Relaxed crystal structures

Be2Ti2N3 (R-3m), relaxed in r2SCAN:
{"group": "R-3m", "cell": {"a": 2.964, "c": 22.679}, "sites": [["Ti", "6c", 0, 0, 0.3826], ["Be", "6c", 0, 0, 0.1369], ["N", "3a", 0, 0, 0], ["N", "6c", 0, 0, 0.2154]]}

Be3Ti3N5 (R3m), relaxed in r2SCAN:
{"group": "R3m", "cell": {"a": 2.932, "c": 36.817}, "sites": [["Ti", "3a", 0, 0, 0.3677], ["Ti", "3a", 0, 0, 0.1011], ["Ti", "3a", 0, 0, 0.8336], ["Be", "3a", 0, 0, 0.555], ["Be", "3a", 0, 0, 0.2622], ["Be", "3a", 0, 0, 0.6452], ["N", "3a", 0, 0, -0.001], ["N", "3a", 0, 0, 0.7339], ["N", "3a", 0, 0, 0.468], ["N", "3a", 0, 0, 0.2044], ["N", "3a", 0, 0, 0.6]]}

Be6Ti5N9 (R-3m), relaxed in r2SCAN:
{"group": "R-3m", "cell": {"a": 2.929, "c": 66.093}, "sites": [["Ti", "3a", 0, 0, 0], ["Ti", "6c", 0, 0, 0.371], ["Ti", "6c", 0, 0, 0.259], ["Be", "6c", 0, 0, 0.1052], ["Be", "6c", 0, 0, 0.4636], ["Be", "6c", 0, 0, 0.1553], ["N", "6c", 0, 0, 0.3146], ["N", "6c", 0, 0, 0.0563], ["N", "6c", 0, 0, 0.428], ["N", "6c", 0, 0, 0.1303], ["N", "3b", 0, 0, 0.5]]}

Be4Ti4N7 (P-3m1), relaxed in r2SCAN:
{"group": "P-3m1", "cell": {"a": 2.943, "c": 16.882}, "sites": [["N", "1a", 0, 0, 0], ["Ti", "2d", "1/3", "2/3", 0.0738], ["N", "2d", "1/3", "2/3", 0.8536], ["Ti", "2c", 0, 0, 0.2186], ["N", "2d", "1/3", "2/3", 0.2913], ["Be", "2d", "1/3", "2/3", 0.6567], ["N", "2d", "1/3", "2/3", 0.5633], ["Be", "2d", "1/3", "2/3", 0.4593]]}

Be3Ti7N9 (R3m), relaxed in r2SCAN:
{"group": "R3m", "cell": {"a": 2.961, "c": 66.135}, "sites": [["Ti", "3a", 0, 0, 0.6862], ["Ti", "3a", 0, 0, 0.056], ["Ti", "3a", 0, 0, 0.4268], ["Ti", "3a", 0, 0, 0.7973], ["Ti", "3a", 0, 0, 0.1677], ["Ti", "3a", 0, 0, 0.5388], ["Ti", "3a", 0, 0, 0.908], ["Be", "3a", 0, 0, 0.2718], ["Be", "3a", 0, 0, 0.6274], ["Be", "3a", 0, 0, 0.3218], ["N", "3a", 0, 0, -0.0001], ["N", "3a", 0, 0, 0.3709], ["N", "3a", 0, 0, 0.7415], ["N", "3a", 0, 0, 0.112], ["N", "3a", 0, 0, 0.4826], ["N", "3a", 0, 0, 0.8531], ["N", "3a", 0, 0, 0.2237], ["N", "3a", 0, 0, 0.5956], ["N", "3a", 0, 0, 0.2967]]}

Be3Ti7N9 (P3m1), relaxed in r2SCAN:
{"group": "P3m1", "cell": {"a": 2.957, "c": 22.161}, "sites": [["N", "1a", 0, 0, 0], ["Ti", "1b", "1/3", "2/3", 0.061], ["N", "1c", "2/3", "1/3", 0.1139], ["Ti", "1a", 0, 0, 0.1672], ["N", "1b", "1/3", "2/3", 0.2279], ["Ti", "1a", 0, 0, 0.2873], ["N", "1c", "2/3", "1/3", 0.3415], ["Ti", "1b", "1/3", "2/3", 0.3964], ["N", "1a", 0, 0, 0.4525], ["Ti", "1c", "2/3", "1/3", 0.5084], ["N", "1b", "1/3", "2/3", 0.5636], ["Ti", "1a", 0, 0, 0.6197], ["N", "1c", "2/3", "1/3", 0.675], ["Ti", "1b", "1/3", "2/3", 0.7284], ["N", "1a", 0, 0, 0.7885], ["Be", "1c", "2/3", "1/3", 0.8201], ["N", "1c", "2/3", "1/3", 0.8946], ["Be", "1a", 0, 0, 0.8956], ["Be", "1c", "2/3", "1/3", 0.9693]]}

Be3Ti5Ta2N9 (R3m), relaxed in r2SCAN:
{"group": "R3m", "cell": {"a": 2.955, "c": 68.325}, "sites": [["Ti", "3a", 0, 0, 0.6861], ["Ti", "3a", 0, 0, 0.0539], ["Ti", "3a", 0, 0, 0.174], ["Ti", "3a", 0, 0, 0.8762], ["Ti", "3a", 0, 0, 0.5783], ["Ta", "3a", 0, 0, 0.4263], ["Ta", "3a", 0, 0, 0.4684], ["Be", "3a", 0, 0, 0.2747], ["Be", "3a", 0, 0, 0.966], ["Be", "3a", 0, 0, 0.3231], ["N", "3a", 0, 0, -0.0004], ["N", "3a", 0, 0, 0.3702], ["N", "3a", 0, 0, 0.7399], ["N", "3a", 0, 0, 0.7807], ["N", "3a", 0, 0, 0.8216], ["N", "3a", 0, 0, 0.5245], ["N", "3a", 0, 0, 0.2276], ["N", "3a", 0, 0, 0.931], ["N", "3a", 0, 0, 0.2989]]}

Be3Ti5Ta2N9 (R3m), relaxed in PBE:
{"group": "R3m", "cell": {"a": 2.966, "c": 68.526}, "sites": [["Ti", "3a", 0, 0, 0.7685], ["Ti", "3a", 0, 0, 0.1372], ["Ti", "3a", 0, 0, 0.5068], ["Ti", "3a", 0, 0, 0.8764], ["Ti", "3a", 0, 0, 0.2449], ["Ta", "3a", 0, 0, 0.3541], ["Ta", "3a", 0, 0, 0.3962], ["Be", "3a", 0, 0, 0.6078], ["Be", "3a", 0, 0, 0.9648], ["Be", "3a", 0, 0, 0.6563], ["N", "3a", 0, 0, -0.0002], ["N", "3a", 0, 0, 0.0417], ["N", "3a", 0, 0, 0.0826], ["N", "3a", 0, 0, 0.4523], ["N", "3a", 0, 0, 0.8221], ["N", "3a", 0, 0, 0.1914], ["N", "3a", 0, 0, 0.5609], ["N", "3a", 0, 0, 0.9314], ["N", "3a", 0, 0, 0.6321]]}

Be3Ti7N9 (R3m), relaxed in PBE:
{"group": "R3m", "cell": {"a": 2.972, "c": 66.371}, "sites": [["Ti", "3a", 0, 0, 0.6862], ["Ti", "3a", 0, 0, 0.056], ["Ti", "3a", 0, 0, 0.4268], ["Ti", "3a", 0, 0, 0.7973], ["Ti", "3a", 0, 0, 0.1677], ["Ti", "3a", 0, 0, 0.5388], ["Ti", "3a", 0, 0, 0.908], ["Be", "3a", 0, 0, 0.2717], ["Be", "3a", 0, 0, 0.6274], ["Be", "3a", 0, 0, 0.3218], ["N", "3a", 0, 0, -0.0001], ["N", "3a", 0, 0, 0.3709], ["N", "3a", 0, 0, 0.7415], ["N", "3a", 0, 0, 0.112], ["N", "3a", 0, 0, 0.4826], ["N", "3a", 0, 0, 0.8531], ["N", "3a", 0, 0, 0.2237], ["N", "3a", 0, 0, 0.5957], ["N", "3a", 0, 0, 0.2968]]}
